Relaxed structures from a DFT study of a vacancy of In next to interstitial H in InGaZnO4 (P2/m); Ga and Zn ordered in rows

They can include metastable forms, forms that only their symmetry keeps from distorting, and reference structures, such as a clean host or a free molecule. Many lattices were held, and may come from another functional. Learned potentials proposed many of the starting structures, and made any amorphous part.

A supercell with the defect (12 Ga, 1 H, 11 In, 48 O and 12 Zn atoms, charge -2), relaxed in r2SCAN:
84
Lattice="1.6403 4.7527 -8.5799 1.5974 -6.6892 -8.6074 -9.9304 5.6838 -0.0275" pbc="T T T"
O -0.147 -0.079 -16.977
O -4.981 2.83 -16.88
O -1.763 0.899 -15.005
O -6.61 3.782 -14.942
Ga -4.99 2.806 -14.697
Zn -0.074 -0.027 -14.619
O -6.672 5.831 -12.857
O -3.386 -0.041 -12.782
O -4.875 2.724 -12.844
O 1.651 -2.851 -12.659
O -0.058 -0.019 -12.654
O -1.683 2.855 -12.645
H -7.478 3.299 -12.382
In -1.72 0.932 -11.651
In -3.433 3.778 -11.672
In -0.052 -1.9 -11.564
In 1.657 0.853 -11.625
In -5.067 0.983 -11.643
O -0.08 -3.844 -10.62
O -1.776 -0.98 -10.621
O -3.361 1.854 -10.612
O -4.828 4.825 -10.568
O -6.676 7.572 -10.608
O -5.021 -0.993 -10.537
O -6.699 1.667 -10.456
O -0.039 1.879 -10.507
O -1.659 4.738 -10.512
O 1.427 -0.902 -10.442
Zn -3.331 1.882 -8.652
Zn -5.014 4.714 -8.694
Zn -0.072 -3.833 -8.622
Ga -5.02 -0.988 -8.599
Zn -1.71 -0.974 -8.65
Ga 1.588 -0.976 -8.587
Ga -6.68 1.853 -8.597
Ga -0.033 1.873 -8.584
Ga -1.7 4.732 -8.591
Zn -6.641 7.576 -8.639
Ga -3.352 7.585 -8.593
O -3.405 -1.976 -8.383
O -5.022 0.895 -8.353
O -6.724 3.749 -8.355
O -8.312 0.926 -8.258
O 1.57 0.919 -8.306
O -0.079 3.76 -8.348
O -0.029 -1.9 -8.226
O -1.631 0.953 -8.245
O -3.283 3.803 -8.216
O -4.936 6.661 -8.229
O -5.031 -1.005 -6.482
O -6.679 1.841 -6.49
O -0.029 -3.798 -6.358
O -0.058 1.889 -6.388
O -8.359 4.687 -6.42
O -1.685 4.734 -6.398
O -6.591 7.6 -6.366
O -1.645 -0.925 -6.289
O -3.25 1.924 -6.297
O -4.922 4.759 -6.291
Ga -0.032 -1.921 -6.099
Ga -8.303 0.932 -6.132
Zn -4.977 0.931 -6.087
Ga -1.648 0.955 -6.083
Zn -6.646 3.768 -6.067
Ga -3.295 3.808 -6.108
Zn 0.023 3.822 -6.087
Ga -4.968 6.651 -6.115
Zn -3.355 -1.924 -6.039
Zn -8.292 6.624 -6.05
O -0.039 -1.928 -4.164
O -3.274 3.813 -4.158
O -4.927 0.96 -4.125
O -1.632 0.967 -4.141
O -6.612 3.778 -4.079
O -8.28 6.628 -4.076
In -6.681 1.804 -3.096
In -8.284 4.712 -3.062
In -4.987 4.749 -3.069
In -1.674 -0.979 -3.049
In -3.33 1.888 -3.047
In 0.03 1.893 -2.945
O -0.038 -0.06 -2.001
O -4.964 2.864 -1.942
Zn -9.919 5.686 -0.053

A supercell with the defect (12 Ga, 1 H, 11 In, 48 O and 12 Zn atoms, charge -2), relaxed in HSE06:
84
Lattice="1.6403 4.7527 -8.5799 1.5974 -6.6892 -8.6074 -9.9304 5.6838 -0.0275" pbc="T T T"
O -0.155 -0.084 -16.983
O -4.978 2.834 -16.886
O -1.767 0.896 -14.995
O -6.602 3.786 -14.928
Ga -4.985 2.807 -14.684
Zn -0.073 -0.026 -14.612
O -6.672 5.851 -12.858
O -3.385 -0.044 -12.776
O -4.86 2.714 -12.839
O 1.639 -2.858 -12.651
O -0.059 -0.016 -12.643
O -1.681 2.856 -12.634
H -7.495 3.29 -12.373
In -1.722 0.933 -11.652
In -3.43 3.779 -11.675
In -0.059 -1.899 -11.564
In 1.656 0.855 -11.627
In -5.067 0.98 -11.641
O -0.079 -3.844 -10.63
O -1.777 -0.978 -10.631
O -3.362 1.854 -10.622
O -4.813 4.834 -10.579
O -6.676 7.571 -10.617
O -5.02 -0.996 -10.54
O -6.7 1.65 -10.456
O -0.04 1.881 -10.513
O -1.653 4.742 -10.517
O 1.413 -0.894 -10.449
Zn -1.709 -0.974 -8.655
Zn -3.331 1.882 -8.659
Zn -5.013 4.717 -8.706
Zn -0.074 -3.832 -8.626
Ga -5.023 -0.992 -8.604
Ga 1.584 -0.978 -8.602
Ga -6.685 1.849 -8.604
Ga -0.036 1.869 -8.594
Ga -1.704 4.73 -8.601
Zn -6.641 7.578 -8.642
Ga -3.354 7.582 -8.606
O -3.412 -1.983 -8.39
O -5.028 0.888 -8.358
O -6.733 3.746 -8.373
O -8.311 0.926 -8.259
O 1.562 0.914 -8.314
O -1.627 0.956 -8.252
O -0.087 3.754 -8.35
O -0.024 -1.897 -8.232
O -3.278 3.806 -8.222
O -4.93 6.666 -8.235
O -5.035 -1.008 -6.478
O -6.682 1.842 -6.49
O -0.023 -3.79 -6.353
O -0.061 1.882 -6.378
O -8.36 4.683 -6.413
O -1.69 4.733 -6.39
O -6.583 7.604 -6.361
O -1.637 -0.919 -6.283
O -3.24 1.93 -6.29
O -4.914 4.765 -6.287
Ga -0.027 -1.917 -6.091
Ga -8.299 0.937 -6.125
Zn -4.976 0.931 -6.086
Ga -1.645 0.957 -6.073
Zn -6.644 3.769 -6.058
Ga -3.291 3.812 -6.102
Zn 0.022 3.82 -6.086
Ga -4.964 6.654 -6.107
Zn -3.355 -1.925 -6.032
Zn -8.291 6.622 -6.042
O -0.04 -1.924 -4.157
O -3.279 3.813 -4.153
O -4.925 0.962 -4.119
O -1.635 0.964 -4.134
O -6.611 3.78 -4.066
O -8.278 6.626 -4.063
In -6.68 1.806 -3.1
In -8.283 4.711 -3.058
In -4.987 4.75 -3.068
In -1.674 -0.979 -3.047
In -3.33 1.889 -3.05
In 0.028 1.887 -2.943
O -0.039 -0.062 -2.01
O -4.956 2.866 -1.948
Zn -9.919 5.686 -0.058

A supercell with the defect (12 Ga, 1 H, 11 In, 48 O and 12 Zn atoms, charge -2), relaxed in PBEsol:
84
Lattice="1.6403 4.7527 -8.5799 1.5974 -6.6892 -8.6074 -9.9304 5.6838 -0.0275" pbc="T T T"
O -0.144 -0.078 -16.976
O -4.982 2.83 -16.877
O -1.76 0.898 -15.008
O -6.613 3.781 -14.945
Ga -4.989 2.805 -14.692
Zn -0.074 -0.029 -14.618
O -6.673 5.822 -12.852
O -3.384 -0.04 -12.781
O -4.884 2.728 -12.839
O 1.649 -2.852 -12.659
O -0.057 -0.02 -12.655
O -1.683 2.854 -12.647
H -7.471 3.304 -12.374
In -1.72 0.932 -11.651
In -3.432 3.779 -11.673
In -0.053 -1.9 -11.562
In 1.657 0.854 -11.624
In -5.066 0.981 -11.644
O -0.08 -3.844 -10.617
O -1.776 -0.979 -10.619
O -3.362 1.856 -10.612
O -4.836 4.821 -10.573
O -6.674 7.571 -10.607
O -5.022 -0.993 -10.539
O -6.698 1.675 -10.46
O -0.039 1.877 -10.509
O -1.662 4.737 -10.514
O 1.435 -0.905 -10.446
Zn -3.33 1.882 -8.655
Zn -5.011 4.717 -8.699
Zn -0.073 -3.833 -8.622
Ga -5.02 -0.989 -8.6
Zn -1.709 -0.974 -8.65
Ga 1.588 -0.975 -8.59
Ga -6.681 1.852 -8.602
Ga -0.034 1.873 -8.584
Ga -1.701 4.731 -8.591
Zn -6.64 7.579 -8.639
Ga -3.351 7.584 -8.595
O -3.403 -1.976 -8.38
O -6.719 3.752 -8.352
O -8.314 0.926 -8.257
O -5.019 0.896 -8.35
O -0.077 3.761 -8.347
O -8.357 6.605 -8.332
O -0.03 -1.901 -8.227
O -1.635 0.952 -8.244
O -3.287 3.803 -8.217
O -4.938 6.66 -8.23
O -5.03 -1.004 -6.481
O -6.678 1.842 -6.49
O -0.032 -3.798 -6.361
O -0.057 1.888 -6.39
O -8.357 4.687 -6.424
O -1.684 4.735 -6.402
O -6.593 7.598 -6.369
O -1.648 -0.926 -6.292
O -3.253 1.923 -6.298
O -4.924 4.759 -6.293
Ga -0.032 -1.92 -6.098
Ga -8.303 0.933 -6.127
Zn -4.978 0.93 -6.088
Ga -1.649 0.955 -6.082
Zn -6.645 3.767 -6.069
Ga -3.295 3.809 -6.107
Zn 0.021 3.82 -6.083
Ga -4.967 6.651 -6.114
Zn -3.356 -1.926 -6.039
Zn -8.293 6.622 -6.049
O -0.037 -1.927 -4.161
O -3.274 3.813 -4.157
O -4.928 0.96 -4.127
O -1.632 0.966 -4.139
O -6.613 3.778 -4.083
O -8.28 6.629 -4.077
In -6.68 1.806 -3.097
In -8.284 4.712 -3.061
In -4.987 4.749 -3.071
In -1.674 -0.979 -3.046
In -3.33 1.888 -3.048
In 0.029 1.893 -2.944
O -0.037 -0.06 -1.997
O -4.964 2.863 -1.944
Zn -9.919 5.688 -0.05

A supercell with the defect (12 Ga, 1 H, 11 In, 48 O and 12 Zn atoms, charge -2), relaxed in RPBE:
84
Lattice="1.6403 4.7527 -8.5799 1.5974 -6.6892 -8.6074 -9.9304 5.6838 -0.0275" pbc="T T T"
O -0.141 -0.079 -16.978
O -4.977 2.824 -16.892
O -1.761 0.896 -15.006
O -6.611 3.782 -14.971
Ga -4.993 2.807 -14.687
Zn -0.07 -0.03 -14.623
O -3.39 -0.03 -12.777
O -4.939 2.755 -12.831
O -6.678 5.756 -12.84
O -0.056 -0.023 -12.658
O -1.69 2.857 -12.651
O 1.694 -2.827 -12.644
H -7.435 3.323 -12.349
In -1.72 0.932 -11.652
In -3.448 3.778 -11.677
In -0.037 -1.9 -11.56
In 1.662 0.844 -11.627
In -5.072 0.994 -11.644
O -0.08 -3.845 -10.618
O -1.772 -0.982 -10.618
O -3.363 1.859 -10.611
O -4.912 4.776 -10.602
O -6.675 7.568 -10.609
O -5.022 -0.986 -10.544
O 1.487 -0.933 -10.458
O -6.696 1.741 -10.477
O -0.035 1.869 -10.513
O -1.678 4.733 -10.516
Zn -3.334 1.887 -8.651
Zn -5.017 4.71 -8.719
Zn -0.071 -3.831 -8.623
Ga -5.021 -0.988 -8.607
Zn -1.71 -0.972 -8.647
Ga 1.596 -0.977 -8.598
Ga -6.681 1.861 -8.613
Ga -0.033 1.875 -8.587
Ga -1.701 4.728 -8.592
Zn -6.639 7.573 -8.641
Ga -3.354 7.581 -8.595
O -3.403 -1.976 -8.383
O -5.025 0.898 -8.36
O -0.078 3.761 -8.362
O -8.309 0.933 -8.276
O 1.573 0.919 -8.309
O -6.715 3.755 -8.333
O -0.026 -1.897 -8.235
O -1.635 0.956 -8.246
O -3.295 3.811 -8.22
O -4.937 6.647 -8.237
O -5.033 -1.005 -6.475
O -6.681 1.838 -6.477
O -0.027 -3.798 -6.356
O -0.056 1.897 -6.381
O -8.358 4.692 -6.411
O -1.677 4.728 -6.394
O -6.591 7.6 -6.365
O -1.647 -0.925 -6.289
O -3.257 1.923 -6.294
O -4.922 4.759 -6.27
Ga -0.029 -1.919 -6.094
Ga -8.301 0.928 -6.12
Zn -4.98 0.93 -6.087
Ga -1.647 0.958 -6.079
Zn -6.644 3.767 -6.07
Ga -3.294 3.81 -6.101
Zn 0.032 3.827 -6.061
Ga -4.968 6.649 -6.109
Zn -3.354 -1.925 -6.043
Zn -8.292 6.626 -6.047
O -0.038 -1.935 -4.159
O -3.264 3.814 -4.151
O -4.93 0.96 -4.125
O -1.627 0.97 -4.138
O -6.615 3.769 -4.082
O -8.28 6.632 -4.076
In -6.689 1.793 -3.099
In -8.284 4.712 -3.061
In -4.986 4.748 -3.075
In -1.677 -0.978 -3.046
In -3.33 1.888 -3.046
In 0.036 1.904 -2.942
O -0.037 -0.055 -1.998
O -4.975 2.854 -1.944
Zn -9.918 5.688 -0.048
